Relaxed surfaces of Pb3Ti2O7 (I4/mmm)

Miller indices refer to the conventional cell with roughly a = 4.0 Å, c = 20.9 Å. A slab's termination, or an adsorbate's site, needn't be the most stable one. Unless it was free, the lattice is the bulk crystal's, which may come from another functional.

A (100) slab (42 O, 18 Pb and 12 Ti atoms), relaxed in r2SCAN+rVV10 with the first 24 atoms held:
72
Lattice="3.9117 0 0 0 20.6848 0 0 0 24.4793" pbc="T T F"
O 1.956 0 11.262
O 0 1.977 11.262
Ti 1.956 1.998 11.262
O 1.956 3.954 11.262
Pb 1.956 6.494 11.262
O 0 8.366 11.262
Pb 1.956 10.342 11.262
O 0 12.319 11.262
Pb 1.956 14.191 11.262
O 1.956 16.73 11.262
O 0 18.708 11.262
Ti 1.956 18.687 11.262
Pb 0 0 13.218
O 1.956 1.977 13.218
Pb 0 3.848 13.218
O 0 6.388 13.218
Ti 0 8.345 13.218
O 1.956 8.366 13.218
O 0 10.342 13.218
Ti 0 12.34 13.218
O 1.956 12.319 13.218
O 0 14.297 13.218
Pb 0 16.837 13.218
O 1.956 18.708 13.218
O 1.956 0 7.214
O 0 2.033 7.286
O 0 8.666 7.281
Pb 1.956 10.342 7.26
O 0 12.019 7.281
O 0 18.652 7.286
Pb 1.956 6.331 7.379
Pb 1.956 14.354 7.379
Ti 1.956 1.91 7.459
Ti 1.956 18.774 7.459
O 1.956 3.983 7.62
O 1.956 16.702 7.62
O 0 6.365 8.817
O 0 14.32 8.817
Pb 0 3.874 9.105
Ti 0 8.417 9.065
Ti 0 12.268 9.065
Pb 0 16.811 9.105
O 1.956 8.287 9.193
O 1.956 12.398 9.193
O 1.956 1.821 9.262
O 1.956 18.863 9.262
Pb 0 0 9.356
O 0 10.342 9.355
O 1.956 0 15.124
Pb 1.956 10.342 15.123
O 0 8.521 15.217
O 0 12.164 15.217
O 0 2.055 15.286
O 0 18.629 15.286
Ti 1.956 1.925 15.415
Pb 1.956 6.469 15.374
Pb 1.956 14.216 15.374
Ti 1.956 18.759 15.415
O 1.956 3.978 15.662
O 1.956 16.707 15.662
O 0 6.36 16.86
O 0 14.325 16.86
Ti 0 8.432 17.02
Ti 0 12.253 17.02
Pb 0 4.011 17.1
Pb 0 16.674 17.1
Pb 0 0 17.219
O 1.956 1.677 17.198
O 1.956 8.31 17.193
O 1.956 12.375 17.193
O 1.956 19.008 17.198
O 0 10.342 17.266

A (100) slab (63 O, 27 Pb and 18 Ti atoms), relaxed in r2SCAN+rVV10 with the first 36 atoms held:
108
Lattice="3.9117 0 0 0 20.6848 0 0 0 30.3469" pbc="T T F"
Pb 0 0 13.218
O 1.956 1.977 13.218
Pb 0 3.848 13.218
O 0 6.388 13.218
Ti 0 8.345 13.218
O 1.956 8.366 13.218
O 0 10.342 13.218
Ti 0 12.34 13.218
O 1.956 12.319 13.218
O 0 14.297 13.218
Pb 0 16.837 13.218
O 1.956 18.708 13.218
O 1.956 0 15.173
O 0 1.977 15.173
Ti 1.956 1.998 15.173
O 1.956 3.954 15.173
Pb 1.956 6.494 15.173
O 0 8.366 15.173
Pb 1.956 10.342 15.173
O 0 12.319 15.173
Pb 1.956 14.191 15.173
O 1.956 16.73 15.173
O 0 18.708 15.173
Ti 1.956 18.687 15.173
Pb 0 0 17.129
O 1.956 1.977 17.129
Pb 0 3.848 17.129
O 0 6.388 17.129
Ti 0 8.345 17.129
O 1.956 8.366 17.129
O 0 10.342 17.129
Ti 0 12.34 17.129
O 1.956 12.319 17.129
O 0 14.297 17.129
Pb 0 16.837 17.129
O 1.956 18.708 17.129
Pb 1.956 10.342 7.122
O 1.956 0 7.226
O 0 2.088 7.32
Pb 1.956 6.285 7.284
O 0 8.774 7.259
O 0 11.911 7.259
Pb 1.956 14.4 7.284
O 0 18.597 7.32
Ti 1.956 1.868 7.515
Ti 1.956 18.817 7.515
O 1.956 4.055 7.66
O 1.956 16.63 7.66
O 0 6.417 8.675
O 0 14.268 8.675
Ti 0 8.415 9.013
Ti 0 12.269 9.013
Pb 0 3.9 9.085
Pb 0 16.785 9.085
O 1.956 8.352 9.202
O 1.956 12.333 9.202
O 1.956 1.871 9.298
O 1.956 18.814 9.298
O 0 10.342 9.472
Pb 0 0 9.621
Pb 1.956 10.342 11.118
O 0 8.196 11.235
O 0 12.489 11.235
O 1.956 0 11.278
O 0 1.931 11.265
Ti 1.956 2.078 11.33
Pb 1.956 6.641 11.308
Pb 1.956 14.044 11.308
Ti 1.956 18.607 11.33
O 0 18.754 11.265
O 1.956 3.918 11.387
O 1.956 16.766 11.387
Ti 1.956 2.078 19.017
O 1.956 3.918 18.96
Pb 1.956 6.641 19.039
Pb 1.956 14.044 19.039
O 1.956 16.766 18.96
Ti 1.956 18.607 19.017
O 1.956 0 19.069
O 0 1.931 19.081
O 0 8.196 19.112
O 0 12.489 19.112
O 0 18.754 19.081
Pb 1.956 10.342 19.229
Pb 0 0 20.726
O 0 10.342 20.875
O 1.956 1.871 21.049
O 1.956 18.814 21.049
O 1.956 8.352 21.145
O 1.956 12.333 21.145
Pb 0 3.9 21.262
Ti 0 8.415 21.334
Ti 0 12.269 21.334
Pb 0 16.785 21.262
O 0 6.417 21.672
O 0 14.268 21.672
O 1.956 4.055 22.687
O 1.956 16.63 22.687
Ti 1.956 1.868 22.832
Ti 1.956 18.817 22.832
O 0 2.088 23.027
O 0 18.597 23.027
O 1.956 0 23.121
Pb 1.956 6.285 23.063
O 0 8.774 23.088
O 0 11.911 23.088
Pb 1.956 14.4 23.063
Pb 1.956 10.342 23.225
